Relaxed structures from a DFT study of CH3N(C)CH2CN(CH)CH3 adsorbed on Co(0001)

They can include metastable forms and reference structures, such as a clean host or a free molecule. Learned potentials proposed many of the starting structures, and made any amorphous part.

A slab (C6Co64H9N2, net moment 100.7 μB), relaxed in rev-vdW-DF2 with the first 32 atoms held:
81
Lattice="9.913 0 0 -4.9565 8.5849 0 0 0 22.5" pbc="T T F"
Co 0 1.431 6
Co 2.478 1.431 6
Co 4.957 1.431 6
Co 7.435 1.431 6
Co -1.239 3.577 6
Co 1.239 3.577 6
Co 3.717 3.577 6
Co 6.196 3.577 6
Co -2.478 5.723 6
Co 0 5.723 6
Co 2.478 5.723 6
Co 4.957 5.723 6
Co -3.717 7.87 6
Co -1.239 7.87 6
Co 1.239 7.87 6
Co 3.717 7.87 6
Co 1.239 0.715 8.001
Co 3.717 0.715 8.001
Co 6.196 0.715 8.001
Co 8.674 0.715 8.001
Co 0 2.862 8.001
Co 2.478 2.862 8.001
Co 4.957 2.862 8.001
Co 7.435 2.862 8.001
Co -1.239 5.008 8.001
Co 1.239 5.008 8.001
Co 3.717 5.008 8.001
Co 6.196 5.008 8.001
Co -2.478 7.154 8.001
Co 0 7.154 8.001
Co 2.478 7.154 8.001
Co 4.957 7.154 8.001
Co 0.01 1.427 10.041
Co 2.468 1.42 10.048
Co 4.959 1.432 10.03
Co 7.437 1.429 10.036
Co -1.236 3.57 10.025
Co 1.25 3.567 10.028
Co 3.718 3.57 10.041
Co 6.197 3.58 10.023
Co -2.483 5.718 10.041
Co 0.003 5.712 10.036
Co 2.486 5.722 10.031
Co 4.966 5.718 10.034
Co -1.228 7.873 10.015
Co 1.253 7.867 10.026
Co 3.735 7.873 10.038
Co -3.716 7.872 10.052
Co 7.406 2.858 11.944
Co 0.051 7.158 11.95
Co 3.736 0.735 11.958
Co 6.18 0.711 11.965
Co 8.621 0.701 12.002
Co 2.486 2.848 11.987
Co -0.002 2.929 12.016
Co 4.959 2.87 11.977
Co -1.221 5.003 11.993
Co 1.247 5.001 11.967
Co 3.716 5.006 11.973
Co 6.161 4.984 12.048
Co 2.493 7.137 11.968
Co 4.938 7.111 12.028
Co -2.387 7.173 11.983
Co 1.256 0.649 12.162
C 0.014 1.56 13.189
C -2.694 5.731 13.417
C -4.037 7.812 13.559
H -1.953 5.173 14.038
N -2.913 7 13.991
N -0.562 0.982 14.281
H 8.015 2.53 14.684
C -4.818 8.377 14.744
H -1.028 7.021 14.912
H -1.931 8.552 15.022
C -2.022 7.458 15.071
H 4.368 7.64 15.135
C 8.486 1.691 15.214
H 0.808 0.083 15.579
H 7.702 1.013 15.581
H -0.843 2.075 16.07
H -2.412 7.151 16.055

A slab (C6Co64H9N2, net moment 100.3 μB), relaxed in rev-vdW-DF2 with the first 32 atoms held:
81
Lattice="9.913 0 0 -4.9565 8.5849 0 0 0 22.5" pbc="T T F"
Co 0 1.431 6
Co 2.478 1.431 6
Co 4.957 1.431 6
Co 7.435 1.431 6
Co -1.239 3.577 6
Co 1.239 3.577 6
Co 3.717 3.577 6
Co 6.196 3.577 6
Co -2.478 5.723 6
Co 0 5.723 6
Co 2.478 5.723 6
Co 4.957 5.723 6
Co -3.717 7.87 6
Co -1.239 7.87 6
Co 1.239 7.87 6
Co 3.717 7.87 6
Co 1.239 0.715 8.001
Co 3.717 0.715 8.001
Co 6.196 0.715 8.001
Co 8.674 0.715 8.001
Co 0 2.862 8.001
Co 2.478 2.862 8.001
Co 4.957 2.862 8.001
Co 7.435 2.862 8.001
Co -1.239 5.008 8.001
Co 1.239 5.008 8.001
Co 3.717 5.008 8.001
Co 6.196 5.008 8.001
Co -2.478 7.154 8.001
Co 0 7.154 8.001
Co 2.478 7.154 8.001
Co 4.957 7.154 8.001
Co -0.004 1.433 10.034
Co 2.479 1.435 10.026
Co 4.972 1.424 10.047
Co 7.434 1.416 10.047
Co -1.248 3.569 10.023
Co 1.24 3.566 10.028
Co 3.729 3.572 10.03
Co 6.207 3.574 10.024
Co 0 5.711 10.019
Co 2.483 5.727 10.027
Co 4.972 5.715 10.049
Co -3.721 7.871 10.033
Co -1.244 7.879 10.007
Co 1.238 7.87 10.025
Co 3.725 7.872 10.042
Co -2.467 5.713 10.064
Co 1.274 4.969 11.944
Co 8.685 0.723 11.984
Co 1.225 0.761 11.961
Co 3.709 0.766 11.95
Co -0.009 2.871 11.976
Co 2.492 2.867 11.974
Co 4.98 2.876 11.976
Co 7.436 2.858 11.972
Co 3.713 5.001 11.964
Co -0.083 7.109 12.003
Co 2.484 7.14 12.008
Co -2.504 7.247 11.988
Co 4.939 7.154 12.001
Co 6.188 0.706 12.089
Co -1.171 4.987 12.054
Co 6.217 4.998 12.055
C 1.113 7.769 13.225
C -3.462 6.218 13.47
C -0.971 6.184 13.555
N -2.248 6.688 14.014
H 5.615 6.541 14.126
H 0.751 5.296 14.495
N 0.948 7.396 14.527
C 0.104 6.188 14.65
H -3.189 8.301 14.976
C -2.307 7.662 15.12
H -1.408 8.293 15.098
H 2.55 8.5 15.276
H 2.74 6.725 15.447
C 2.021 7.565 15.5
H -0.306 6.129 15.674
H -2.38 7.14 16.087
H 1.6 7.614 16.515

A slab (C6Co64H9N2, net moment 100.7 μB), relaxed in rev-vdW-DF2 with the first 32 atoms held:
81
Lattice="9.913 0 0 -4.9565 8.5849 0 0 0 22.5" pbc="T T F"
Co 0 1.431 6
Co 2.478 1.431 6
Co 4.957 1.431 6
Co 7.435 1.431 6
Co -1.239 3.577 6
Co 1.239 3.577 6
Co 3.717 3.577 6
Co 6.196 3.577 6
Co -2.478 5.723 6
Co 0 5.723 6
Co 2.478 5.723 6
Co 4.957 5.723 6
Co -3.717 7.87 6
Co -1.239 7.87 6
Co 1.239 7.87 6
Co 3.717 7.87 6
Co 1.239 0.715 8.001
Co 3.717 0.715 8.001
Co 6.196 0.715 8.001
Co 8.674 0.715 8.001
Co 0 2.862 8.001
Co 2.478 2.862 8.001
Co 4.957 2.862 8.001
Co 7.435 2.862 8.001
Co -1.239 5.008 8.001
Co 1.239 5.008 8.001
Co 3.717 5.008 8.001
Co 6.196 5.008 8.001
Co -2.478 7.154 8.001
Co 0 7.154 8.001
Co 2.478 7.154 8.001
Co 4.957 7.154 8.001
Co 0.007 1.425 10.033
Co 2.48 1.433 10.037
Co 4.954 1.429 10.032
Co 7.448 1.43 10.008
Co -1.238 3.575 10.018
Co 3.719 3.578 10.032
Co 6.199 3.582 10.027
Co 0.004 5.712 10.047
Co 2.476 5.719 10.041
Co 4.963 5.721 10.042
Co -3.7 7.862 10.032
Co -1.243 7.863 10.036
Co 1.255 7.866 10.007
Co 3.735 7.863 10.03
Co 1.238 3.595 10.057
Co -2.465 5.718 10.064
Co 6.23 0.744 11.935
Co 1.233 0.707 11.956
Co 3.727 0.738 12.001
Co 8.677 0.685 11.959
Co 0.036 2.821 11.987
Co 7.373 2.805 12.011
Co 2.481 2.877 11.965
Co 4.95 2.865 11.967
Co 3.701 5.003 11.981
Co 6.18 5.011 11.982
Co 4.984 7.147 11.982
Co 0.066 7.214 11.962
Co 2.521 7.16 11.957
Co -1.235 5.009 12.124
Co 1.243 5.054 12.096
Co -2.496 7.131 12.069
C -1.367 3.499 13.181
C -1.294 7.714 13.412
C -0.109 5.552 13.559
H 3.541 0.063 14.017
N -0.263 6.931 13.972
N -0.669 3.371 14.339
H 8.626 1.427 14.742
C -0.031 4.605 14.768
H 0.675 8.552 14.924
H 1.581 7.014 14.975
C 0.581 7.464 15.05
H 0.997 4.399 15.121
C -0.803 2.261 15.268
H 0.191 1.941 15.616
H -0.609 5.031 15.616
H 0.137 7.239 16.033
H -1.417 2.555 16.138

A slab (C6Co64H9N2, net moment 100.7 μB), relaxed in rev-vdW-DF2 with the first 32 atoms held:
81
Lattice="9.913 0 0 -4.9565 8.5849 0 0 0 22.5" pbc="T T F"
Co 0 1.431 6
Co 2.478 1.431 6
Co 4.957 1.431 6
Co 7.435 1.431 6
Co -1.239 3.577 6
Co 1.239 3.577 6
Co 3.717 3.577 6
Co 6.196 3.577 6
Co -2.478 5.723 6
Co 0 5.723 6
Co 2.478 5.723 6
Co 4.957 5.723 6
Co -3.717 7.87 6
Co -1.239 7.87 6
Co 1.239 7.87 6
Co 3.717 7.87 6
Co 1.239 0.715 8.001
Co 3.717 0.715 8.001
Co 6.196 0.715 8.001
Co 8.674 0.715 8.001
Co 0 2.862 8.001
Co 2.478 2.862 8.001
Co 4.957 2.862 8.001
Co 7.435 2.862 8.001
Co -1.239 5.008 8.001
Co 1.239 5.008 8.001
Co 3.717 5.008 8.001
Co 6.196 5.008 8.001
Co -2.478 7.154 8.001
Co 0 7.154 8.001
Co 2.478 7.154 8.001
Co 4.957 7.154 8.001
Co -0.005 1.423 10.046
Co 2.491 1.432 10.017
Co 4.958 1.434 10.034
Co 7.445 1.425 10.028
Co -1.231 3.574 10.033
Co 1.241 3.566 10.04
Co 3.715 3.582 10.03
Co 6.2 3.573 10.025
Co -2.467 5.714 10.02
Co 0.012 5.717 10.015
Co 2.472 5.718 10.012
Co 4.957 5.721 10.031
Co -3.711 7.877 10.028
Co -1.225 7.865 10.036
Co 1.243 7.859 10.055
Co 3.71 7.875 10.061
Co -2.476 7.121 11.942
Co 1.273 0.724 12.025
Co 3.699 0.718 11.989
Co 6.176 0.794 11.984
Co -0.013 2.857 11.991
Co 2.473 2.865 11.971
Co 4.943 2.911 11.957
Co 7.453 2.883 11.959
Co -1.225 5.018 11.965
Co 1.24 5.018 11.963
Co 3.703 5.018 11.965
Co 6.208 4.993 11.963
Co -0.016 7.134 12.04
Co 2.481 7.133 12.041
Co 4.984 7.112 11.989
Co 8.621 0.667 12.192
C 0.111 0.11 13.262
C 0.115 8.381 13.433
C 2.592 8.269 13.593
H 4.218 0.167 14.049
N 6.275 0.251 14.005
N 4.855 8.003 14.4
H -3.049 7.637 14.792
C 3.46 7.908 14.802
H 5.35 1.917 14.882
H 7.122 1.875 15.049
C 6.211 1.262 15.075
H 3.242 6.882 15.155
C -4.014 7.559 15.309
H 5.728 6.51 15.593
H 8.247 0.011 15.653
H 6.1 0.782 16.061
H -3.998 8.185 16.218

A slab (C6Co64H9N2, net moment 101 μB), relaxed in rev-vdW-DF2 with the first 32 atoms held:
81
Lattice="9.913 0 0 -4.9565 8.5849 0 0 0 22.5" pbc="T T F"
Co 0 1.431 6
Co 2.478 1.431 6
Co 4.957 1.431 6
Co 7.435 1.431 6
Co -1.239 3.577 6
Co 1.239 3.577 6
Co 3.717 3.577 6
Co 6.196 3.577 6
Co -2.478 5.723 6
Co 0 5.723 6
Co 2.478 5.723 6
Co 4.957 5.723 6
Co -3.717 7.87 6
Co -1.239 7.87 6
Co 1.239 7.87 6
Co 3.717 7.87 6
Co 1.239 0.715 8.001
Co 3.717 0.715 8.001
Co 6.196 0.715 8.001
Co 8.674 0.715 8.001
Co 0 2.862 8.001
Co 2.478 2.862 8.001
Co 4.957 2.862 8.001
Co 7.435 2.862 8.001
Co -1.239 5.008 8.001
Co 1.239 5.008 8.001
Co 3.717 5.008 8.001
Co 6.196 5.008 8.001
Co -2.478 7.154 8.001
Co 0 7.154 8.001
Co 2.478 7.154 8.001
Co 4.957 7.154 8.001
Co 2.483 1.437 10.017
Co 4.959 1.434 10.032
Co 7.439 1.437 10.027
Co 1.251 3.567 10.014
Co 3.728 3.58 10.042
Co 6.207 3.57 10.047
Co -2.486 5.719 10.027
Co 0.004 5.718 10.032
Co 2.479 5.715 10.03
Co 4.953 5.727 10.019
Co -3.715 7.879 10.037
Co -1.232 7.877 10.02
Co 1.243 7.871 10.024
Co 3.718 7.863 10.034
Co 0.012 1.433 10.056
Co -1.236 3.562 10.062
Co -2.449 7.167 11.942
Co 1.269 0.711 12.046
Co 3.707 0.717 11.966
Co 6.172 0.72 11.96
Co 8.621 0.656 11.98
Co 0.016 2.866 12.04
Co 2.47 2.852 11.967
Co 4.964 2.852 11.993
Co 1.238 4.984 11.965
Co 3.717 5.001 11.972
Co 6.172 5.025 12.026
Co -1.218 5.052 11.99
Co 2.443 7.113 11.956
Co 4.967 7.134 11.991
Co 0.01 7.169 11.963
Co 7.507 2.838 12.189
C 7.285 4.324 13.265
C 0.123 0.195 13.439
C -1.024 2.391 13.593
N 9.039 1.006 14.008
H 5.186 7.855 14.054
N -1.935 4.476 14.411
C -1.145 3.321 14.804
H -2.644 6.388 14.817
H 3.093 7.954 14.873
H 7.201 0.925 15.037
C 8.186 0.442 15.07
H -0.147 3.651 15.153
C -2.092 5.591 15.331
H -1.104 5.973 15.63
H 8.266 2.825 15.657
H 8.649 0.583 16.06
H -2.649 5.277 16.232
